Relaxed structures from a DFT study of these cases:
- MoCl5 adsorbed on a full inhibitor layer of HCOOH (bound by HCOOH → CHO2* + ½ H2; 7.4 per nm²) on bare W(110)
- the reaction MoCl5 → MoCl4* + Cl* at a full inhibitor layer of HCOOH (bound by HCOOH → CHO2* + ½ H2; 7.4 per nm²) on bare W(110)
- the reaction [CHO2]* + MoCl5 → Cl* + [CHO2]MoCl4* at a full inhibitor layer of HCOOH (bound by HCOOH → CHO2* + ½ H2; 7.4 per nm²) on bare W(110)
- MoCl5 adsorbed on a full inhibitor layer of HCOOH (bound by HCOOH → CHO2* + ½ H2; 7.4 per nm²), less one molecule per cell, on bare W(110)
- the reaction [CHO2]* + MoCl5 → Cl* + [CHO2]MoCl4* at a full inhibitor layer of HCOOH (bound by HCOOH → CHO2* + ½ H2; 7.4 per nm²), less one molecule per cell, on bare W(110)

They can include metastable forms and reference structures, such as a clean host or a free molecule. Learned potentials proposed many of the starting structures, and made any amorphous part.

A slab (C10Cl5H10MoO20W84, net moment 2 μB), relaxed in r2SCAN+rVV10 with the first 42 atoms held:
130
Lattice="12.9382 0 0 -5.9863 11.47 0 0 0 27.5" pbc="T T F"
W 3.862 0.273 6
W 11.586 0.819 6
W 6.373 1.365 6
W 1.159 1.912 6
W 8.883 2.458 6
W 3.669 3.004 6
W -1.545 3.55 6
W 6.179 4.096 6
W 0.965 4.643 6
W 8.69 5.189 6
W 3.476 5.735 6
W -1.738 6.281 6
W 5.986 6.827 6
W 0.772 7.374 6
W 8.497 7.92 6
W 3.283 8.466 6
W -1.931 9.012 6
W 5.793 9.558 6
W 0.579 10.104 6
W -4.635 10.651 6
W 3.09 11.197 6
W 0 0 8.235
W 7.724 0.546 8.235
W 2.51 1.092 8.235
W 10.235 1.639 8.235
W 5.021 2.185 8.235
W -0.193 2.731 8.235
W 7.531 3.277 8.235
W 2.317 3.823 8.235
W 10.042 4.37 8.235
W 4.828 4.916 8.235
W -0.386 5.462 8.235
W 7.338 6.008 8.235
W 2.124 6.554 8.235
W -3.09 7.101 8.235
W 4.635 7.647 8.235
W -0.579 8.193 8.235
W 7.145 8.739 8.235
W 1.931 9.285 8.235
W -3.283 9.832 8.235
W 4.441 10.378 8.235
W -0.772 10.924 8.235
W 3.866 0.263 10.469
W 11.59 0.823 10.462
W 6.364 1.36 10.469
W 1.165 1.905 10.467
W 8.884 2.457 10.459
W 3.664 2.999 10.463
W -1.541 3.548 10.462
W 6.181 4.095 10.467
W 0.962 4.644 10.461
W 8.697 5.19 10.459
W 3.475 5.734 10.456
W -1.74 6.286 10.463
W 5.994 6.828 10.454
W 0.769 7.374 10.466
W 8.496 7.93 10.465
W 3.288 8.467 10.461
W -1.931 9.016 10.46
W 5.785 9.566 10.46
W 0.576 10.1 10.482
W -4.629 10.652 10.469
W 3.078 11.199 10.464
W 12.912 0.042 12.67
W 7.737 0.517 12.679
W 2.491 1.086 12.695
W 10.207 1.683 12.662
W 5.033 2.172 12.662
W -0.232 2.739 12.675
W 7.522 3.289 12.656
W 2.361 3.811 12.667
W 10.002 4.384 12.67
W 4.847 4.916 12.65
W -0.343 5.448 12.672
W 7.322 6.026 12.655
W 2.166 6.505 12.658
W -3.069 7.099 12.665
W 4.631 7.678 12.663
W -0.56 8.153 12.68
W 7.135 8.726 12.66
W 1.934 9.295 12.68
W -3.293 9.845 12.7
W 4.438 10.368 12.669
W -0.789 10.921 12.728
O 8.02 0.606 14.735
O 2.485 1.361 14.745
O 9.996 1.642 14.729
O 5.235 2.358 14.715
O -0.274 2.976 14.744
O 7.308 3.172 14.73
O 2.403 3.59 14.728
O 9.944 4.624 14.743
O 5.069 5.068 14.726
O -0.304 5.208 14.741
O 7.116 5.957 14.731
O 2.426 6.548 14.728
O -3.124 6.851 14.732
O 4.385 7.625 14.736
O -0.268 8.095 14.714
O 7.324 8.779 14.732
O 1.715 9.122 14.728
O -3.573 9.674 14.738
O 4.675 10.467 14.738
O 6.686 11.441 14.742
Cl -0.847 10.986 15.183
C 9.003 1.132 15.319
C 2.436 2.476 15.325
C 6.273 2.731 15.313
C -0.291 4.093 15.329
C 6.081 5.546 15.314
C 9.856 5.741 15.325
C 3.401 7.091 15.315
C 0.741 8.557 15.306
C -4.582 9.207 15.323
C 5.679 10.953 15.324
H 8.996 1.145 16.412
H 2.412 2.482 16.415
H 6.28 2.672 16.405
H -0.294 4.095 16.423
H 6.055 5.603 16.407
H 9.817 5.748 16.418
H 3.393 7.099 16.41
H 0.793 8.436 16.388
H -4.564 9.175 16.415
H 5.676 10.953 16.418
Cl -1.932 8.799 17.499
Mo -0.806 10.741 17.824
Cl 1.457 10.746 17.752
Cl 4.226 1.326 17.895
Cl -0.859 10.52 20.101

A slab (C10Cl5H10MoO20W84, net moment 2 μB), relaxed in r2SCAN+rVV10 with the first 42 atoms held:
130
Lattice="12.9382 0 0 -5.9863 11.47 0 0 0 27.5" pbc="T T F"
W 3.862 0.273 6
W 11.586 0.819 6
W 6.373 1.365 6
W 1.159 1.912 6
W 8.883 2.458 6
W 3.669 3.004 6
W -1.545 3.55 6
W 6.179 4.096 6
W 0.965 4.643 6
W 8.69 5.189 6
W 3.476 5.735 6
W -1.738 6.281 6
W 5.986 6.827 6
W 0.772 7.374 6
W 8.497 7.92 6
W 3.283 8.466 6
W -1.931 9.012 6
W 5.793 9.558 6
W 0.579 10.104 6
W -4.635 10.651 6
W 3.09 11.197 6
W 0 0 8.235
W 7.724 0.546 8.235
W 2.51 1.092 8.235
W 10.235 1.639 8.235
W 5.021 2.185 8.235
W -0.193 2.731 8.235
W 7.531 3.277 8.235
W 2.317 3.823 8.235
W 10.042 4.37 8.235
W 4.828 4.916 8.235
W -0.386 5.462 8.235
W 7.338 6.008 8.235
W 2.124 6.554 8.235
W -3.09 7.101 8.235
W 4.635 7.647 8.235
W -0.579 8.193 8.235
W 7.145 8.739 8.235
W 1.931 9.285 8.235
W -3.283 9.832 8.235
W 4.441 10.378 8.235
W -0.772 10.924 8.235
W 3.861 0.272 10.479
W 11.594 0.822 10.466
W 6.364 1.366 10.46
W 1.162 1.91 10.457
W 8.888 2.456 10.454
W 3.659 3.006 10.47
W -1.534 3.547 10.466
W 6.177 4.1 10.464
W 0.969 4.639 10.484
W 8.697 5.189 10.453
W 3.468 5.733 10.472
W -1.735 6.283 10.463
W 5.988 6.829 10.454
W 0.769 7.37 10.47
W 8.492 7.925 10.455
W 3.287 8.466 10.464
W -1.93 9.008 10.454
W 5.784 9.566 10.461
W 0.584 10.097 10.463
W -4.631 10.653 10.468
W 3.082 11.199 10.463
W 7.527 3.293 12.644
W 7.327 6.029 12.642
W -0.005 0.036 12.672
W 7.723 0.528 12.668
W 2.558 1.057 12.711
W 10.202 1.673 12.66
W 5.053 2.194 12.661
W -0.217 2.73 12.69
W 2.356 3.79 12.726
W 10.003 4.374 12.653
W 4.846 4.918 12.664
W -0.347 5.462 12.687
W 2.145 6.533 12.68
W -3.066 7.088 12.667
W 4.626 7.685 12.665
W -0.577 8.172 12.688
W 7.136 8.721 12.657
W 1.917 9.313 12.674
W -3.304 9.791 12.661
W 4.441 10.372 12.672
W -0.816 10.943 12.673
O 7.966 0.601 14.74
O 2.924 0.783 14.746
O 9.96 1.612 14.732
O 5.319 2.291 14.727
O -0.386 2.97 14.722
O 7.353 3.195 14.716
O 9.909 4.588 14.726
O 5.115 5.09 14.722
O -0.39 5.202 14.739
O 7.159 5.969 14.718
O 2.393 6.701 14.729
O -3.119 6.817 14.73
O 4.407 7.656 14.738
O -0.365 8.32 14.746
O 7.333 8.761 14.735
O 1.654 9.273 14.745
O -3.53 9.572 14.729
O 4.688 10.477 14.743
O -1.128 11.086 14.746
O 6.714 11.421 14.738
Cl 2.502 3.755 15.168
C 3.89 0.204 15.314
C 8.967 1.105 15.319
C 6.354 2.695 15.309
C -0.446 4.078 15.316
C 6.126 5.562 15.31
C 9.831 5.701 15.315
C 3.393 7.184 15.322
C 0.634 8.814 15.332
C -4.553 9.139 15.318
C 5.702 10.953 15.325
H 3.886 0.209 16.408
H 8.973 1.103 16.414
H 6.393 2.613 16.397
H -0.575 4.066 16.399
H 6.1 5.612 16.402
H 9.778 5.699 16.407
H 3.376 7.196 16.415
H 0.617 8.845 16.424
H -4.529 9.092 16.411
H 5.704 10.964 16.419
Cl 1.116 1.72 17.408
Cl 1.238 5.688 17.7
Mo 2.238 3.651 17.781
Cl 4.503 3.694 17.889
Cl 2.018 3.499 20.056

A slab (C10Cl5H10MoO20W84, net moment 2 μB), relaxed in r2SCAN+rVV10 with the first 42 atoms held:
130
Lattice="12.9382 0 0 -5.9863 11.47 0 0 0 27.5" pbc="T T F"
W 3.862 0.273 6
W 11.586 0.819 6
W 6.373 1.365 6
W 1.159 1.912 6
W 8.883 2.458 6
W 3.669 3.004 6
W -1.545 3.55 6
W 6.179 4.096 6
W 0.965 4.643 6
W 8.69 5.189 6
W 3.476 5.735 6
W -1.738 6.281 6
W 5.986 6.827 6
W 0.772 7.374 6
W 8.497 7.92 6
W 3.283 8.466 6
W -1.931 9.012 6
W 5.793 9.558 6
W 0.579 10.104 6
W -4.635 10.651 6
W 3.09 11.197 6
W 0 0 8.235
W 7.724 0.546 8.235
W 2.51 1.092 8.235
W 10.235 1.639 8.235
W 5.021 2.185 8.235
W -0.193 2.731 8.235
W 7.531 3.277 8.235
W 2.317 3.823 8.235
W 10.042 4.37 8.235
W 4.828 4.916 8.235
W -0.386 5.462 8.235
W 7.338 6.008 8.235
W 2.124 6.554 8.235
W -3.09 7.101 8.235
W 4.635 7.647 8.235
W -0.579 8.193 8.235
W 7.145 8.739 8.235
W 1.931 9.285 8.235
W -3.283 9.832 8.235
W 4.441 10.378 8.235
W -0.772 10.924 8.235
W -1.935 9.001 10.446
W 3.859 0.254 10.461
W 11.591 0.824 10.462
W 6.372 1.379 10.468
W 1.164 1.908 10.467
W 8.883 2.462 10.467
W 3.668 3.006 10.47
W -1.536 3.551 10.464
W 6.184 4.103 10.458
W 0.967 4.65 10.466
W 8.695 5.185 10.468
W 3.473 5.731 10.467
W -1.738 6.288 10.468
W 5.99 6.823 10.465
W 0.769 7.374 10.47
W 8.492 7.928 10.469
W 3.287 8.462 10.463
W 5.784 9.562 10.462
W 0.579 10.097 10.472
W -4.632 10.647 10.465
W 3.079 11.204 10.471
W 5.054 2.175 12.604
W -0.817 10.903 12.607
W 12.909 0.036 12.671
W 7.783 0.528 12.691
W 2.449 1.086 12.67
W 10.231 1.681 12.663
W -0.228 2.755 12.676
W 7.533 3.273 12.704
W 2.366 3.813 12.681
W 10.018 4.39 12.665
W 4.854 4.865 12.679
W -0.34 5.475 12.678
W 7.317 6.018 12.666
W 2.153 6.514 12.682
W -3.071 7.104 12.665
W 4.631 7.667 12.668
W -0.578 8.202 12.702
W 7.144 8.72 12.668
W 1.932 9.294 12.671
W -3.282 9.852 12.703
W 4.447 10.352 12.665
O 8.135 0.539 14.74
Cl 5.261 0.754 14.683
O 2.395 1.341 14.733
O 10.082 1.617 14.742
O -0.257 3.012 14.744
O 7.491 3.223 14.698
O 2.431 3.569 14.746
O 9.964 4.644 14.745
O 5.071 4.992 14.741
O 7.083 5.956 14.746
O 2.396 6.591 14.749
O -3.123 6.87 14.74
O 4.393 7.592 14.743
O 7.383 8.784 14.741
O 1.706 9.231 14.748
O 4.693 10.426 14.738
O 6.69 11.425 14.74
O -0.298 5.245 14.753
O -0.365 8.4 14.767
O -3.518 9.696 14.75
C 9.13 1.027 15.33
C 2.419 2.448 15.33
C -0.27 4.126 15.335
C 6.054 5.519 15.331
C 9.864 5.76 15.33
C 3.397 7.091 15.331
C 0.667 8.838 15.345
C -4.526 9.215 15.332
C 5.696 10.919 15.324
C 7.551 3.222 15.959
H 9.167 0.937 16.419
H 2.436 2.441 16.423
H 8.522 3.468 16.406
H -0.252 4.123 16.429
H 6.017 5.592 16.421
H 9.814 5.761 16.423
H 3.4 7.088 16.425
H 0.655 8.887 16.437
H -4.509 9.173 16.425
H 5.7 10.906 16.418
O 6.557 2.983 16.677
Cl 4.262 3.427 18.415
Cl 7.268 0.824 18.572
Mo 6.435 2.922 18.831
Cl 7.895 4.669 18.808
Cl 6.239 2.819 21.109

A slab (C10Cl5H10MoO20W84, net moment 2 μB), relaxed in r2SCAN+rVV10 with the first 42 atoms held:
130
Lattice="12.9382 0 0 -5.9863 11.47 0 0 0 27.5" pbc="T T F"
W 3.862 0.273 6
W 11.586 0.819 6
W 6.373 1.365 6
W 1.159 1.912 6
W 8.883 2.458 6
W 3.669 3.004 6
W -1.545 3.55 6
W 6.179 4.096 6
W 0.965 4.643 6
W 8.69 5.189 6
W 3.476 5.735 6
W -1.738 6.281 6
W 5.986 6.827 6
W 0.772 7.374 6
W 8.497 7.92 6
W 3.283 8.466 6
W -1.931 9.012 6
W 5.793 9.558 6
W 0.579 10.104 6
W -4.635 10.651 6
W 3.09 11.197 6
W 0 0 8.235
W 7.724 0.546 8.235
W 2.51 1.092 8.235
W 10.235 1.639 8.235
W 5.021 2.185 8.235
W -0.193 2.731 8.235
W 7.531 3.277 8.235
W 2.317 3.823 8.235
W 10.042 4.37 8.235
W 4.828 4.916 8.235
W -0.386 5.462 8.235
W 7.338 6.008 8.235
W 2.124 6.554 8.235
W -3.09 7.101 8.235
W 4.635 7.647 8.235
W -0.579 8.193 8.235
W 7.145 8.739 8.235
W 1.931 9.285 8.235
W -3.283 9.832 8.235
W 4.441 10.378 8.235
W -0.772 10.924 8.235
W -1.934 9 10.446
W 3.858 0.252 10.459
W 11.592 0.823 10.461
W 6.372 1.379 10.468
W 1.164 1.907 10.467
W 8.882 2.463 10.465
W 3.669 3.006 10.472
W -1.536 3.552 10.462
W 6.183 4.102 10.464
W 0.969 4.65 10.466
W 8.695 5.186 10.467
W 3.474 5.731 10.469
W -1.737 6.288 10.468
W 5.989 6.823 10.466
W 0.769 7.374 10.471
W 8.492 7.928 10.469
W 3.287 8.463 10.463
W 5.784 9.563 10.462
W 0.581 10.095 10.468
W -4.633 10.645 10.464
W 3.08 11.205 10.468
W 5.054 2.17 12.61
W -0.815 10.899 12.597
W 12.905 0.035 12.672
W 7.775 0.537 12.688
W 2.444 1.086 12.666
W 10.228 1.685 12.658
W -0.227 2.756 12.671
W 7.516 3.273 12.714
W 2.367 3.814 12.685
W 10.017 4.39 12.664
W 4.852 4.865 12.689
W -0.337 5.475 12.678
W 7.319 6.02 12.66
W 2.153 6.519 12.683
W -3.07 7.106 12.671
W 4.628 7.672 12.667
W -0.578 8.199 12.704
W 7.145 8.724 12.669
W 1.931 9.301 12.669
W -3.285 9.848 12.702
W 4.442 10.357 12.666
O 8.114 0.597 14.736
Cl 5.189 0.674 14.699
O 2.36 1.339 14.735
O 10.083 1.631 14.725
O -0.269 3.009 14.738
O 7.579 3.244 14.749
O 9.978 4.635 14.727
O 5.079 5.038 14.749
O 7.098 5.985 14.737
O -3.133 6.856 14.742
O 4.389 7.614 14.742
O 7.38 8.795 14.742
O 1.701 9.252 14.746
O -3.517 9.698 14.749
O 4.68 10.442 14.737
O 6.681 11.433 14.738
O 2.423 3.569 14.754
O -0.301 5.241 14.751
O 2.396 6.607 14.751
O -0.367 8.414 14.765
C 9.103 1.107 15.324
C 2.388 2.445 15.334
C -0.291 4.122 15.331
C 6.071 5.569 15.331
C 9.856 5.739 15.324
C 3.392 7.116 15.332
C 0.662 8.86 15.343
C -4.528 9.225 15.333
C 5.681 10.936 15.323
H 5.834 2.878 15.717
C 6.909 3.056 15.809
H 9.106 1.095 16.416
H 2.388 2.435 16.427
H -0.3 4.114 16.425
H 6.034 5.651 16.421
H 9.793 5.723 16.415
H 3.393 7.122 16.426
H 0.646 8.918 16.435
H -4.513 9.191 16.425
H 5.682 10.935 16.417
O 7.445 3.088 16.939
Cl 4.657 3.67 18.038
Cl 6.802 0.393 18.054
Mo 6.468 2.51 18.803
Cl 8.189 3.643 19.718
Cl 5.477 1.89 20.773

A slab (C10H10O20W84), relaxed in r2SCAN+rVV10 with the first 42 atoms held:
124
Lattice="12.9382 0 0 -5.9863 11.47 0 0 0 25" pbc="T T F"
W 3.862 0.273 6
W 11.586 0.819 6
W 6.373 1.365 6
W 1.159 1.912 6
W 8.883 2.458 6
W 3.669 3.004 6
W -1.545 3.55 6
W 6.179 4.096 6
W 0.965 4.643 6
W 8.69 5.189 6
W 3.476 5.735 6
W -1.738 6.281 6
W 5.986 6.827 6
W 0.772 7.374 6
W 8.497 7.92 6
W 3.283 8.466 6
W -1.931 9.012 6
W 5.793 9.558 6
W 0.579 10.104 6
W -4.635 10.651 6
W 3.09 11.197 6
W 0 0 8.235
W 7.724 0.546 8.235
W 2.51 1.092 8.235
W 10.235 1.639 8.235
W 5.021 2.185 8.235
W -0.193 2.731 8.235
W 7.531 3.277 8.235
W 2.317 3.823 8.235
W 10.042 4.37 8.235
W 4.828 4.916 8.235
W -0.386 5.462 8.235
W 7.338 6.008 8.235
W 2.124 6.554 8.235
W -3.09 7.101 8.235
W 4.635 7.647 8.235
W -0.579 8.193 8.235
W 7.145 8.739 8.235
W 1.931 9.285 8.235
W -3.283 9.832 8.235
W 4.441 10.378 8.235
W -0.772 10.924 8.235
W 6.377 1.384 10.447
W -1.939 8.992 10.446
W 3.859 0.249 10.454
W 11.594 0.823 10.469
W 1.169 1.901 10.477
W 8.887 2.458 10.469
W 3.668 3.003 10.468
W -1.538 3.545 10.47
W 6.186 4.112 10.456
W 0.967 4.644 10.471
W 8.695 5.185 10.468
W 3.471 5.736 10.466
W -1.738 6.282 10.47
W 5.988 6.829 10.463
W 0.766 7.371 10.47
W 8.492 7.929 10.471
W 3.285 8.467 10.468
W 5.785 9.567 10.468
W 0.578 10.099 10.466
W -4.63 10.649 10.475
W 3.081 11.205 10.469
W 5.038 2.158 12.566
W -0.787 10.924 12.556
W -0.02 0.041 12.684
W 7.716 0.526 12.683
W 2.512 1.079 12.716
W 10.206 1.679 12.677
W -0.226 2.738 12.686
W 7.5 3.278 12.693
W 2.368 3.811 12.679
W 10 4.378 12.678
W 4.846 4.893 12.666
W -0.345 5.466 12.681
W 7.312 6.019 12.662
W 2.149 6.521 12.681
W -3.07 7.097 12.673
W 4.627 7.675 12.673
W -0.58 8.186 12.694
W 7.146 8.726 12.672
W 1.922 9.301 12.671
W -3.274 9.843 12.702
W 4.443 10.373 12.673
O 7.979 0.582 14.744
O 9.954 1.625 14.748
O 7.3 3.156 14.74
O 9.937 4.615 14.747
O 5.072 4.998 14.741
O 7.098 5.934 14.739
O -3.139 6.843 14.748
O 4.392 7.604 14.75
O 7.384 8.79 14.747
O 2.589 1.374 14.784
H 5.496 2.172 14.753
O -0.265 2.996 14.759
O 2.429 3.601 14.76
O -0.311 5.231 14.758
O 2.397 6.593 14.754
O -0.368 8.406 14.768
O 1.709 9.231 14.754
O -3.506 9.683 14.762
O 4.678 10.462 14.75
O 6.69 11.44 14.76
C 8.953 1.127 15.332
C -0.288 4.114 15.341
C 6.089 5.468 15.328
C 9.828 5.727 15.332
C 3.396 7.097 15.333
C 0.67 8.828 15.344
C -4.521 9.213 15.337
C 5.681 10.95 15.336
C 2.527 2.494 15.358
C 6.316 2.641 15.408
H 8.923 1.169 16.424
H -0.286 4.115 16.435
H 6.094 5.453 16.421
H 9.759 5.721 16.423
H 3.399 7.093 16.428
H 0.664 8.858 16.438
H -4.51 9.175 16.43
H 5.677 10.949 16.431
H 2.579 2.507 16.451
O 6.194 2.598 16.606
